Relaxed crystal structures

MgZnAs2 (P212121), relaxed in r2SCAN:
{"group": "P2_12_12_1", "cell": {"a": 5.656, "b": 7.607, "c": 7.734}, "sites": [["Zn", "4a", 0.4665, 0.1155, 0.8717], ["Mg", "4a", 0.5193, 0.8711, 0.1574], ["As", "4a", 0.1294, 0.0778, 0.1032], ["As", "4a", 0.8392, 0.9347, 0.9154]]}
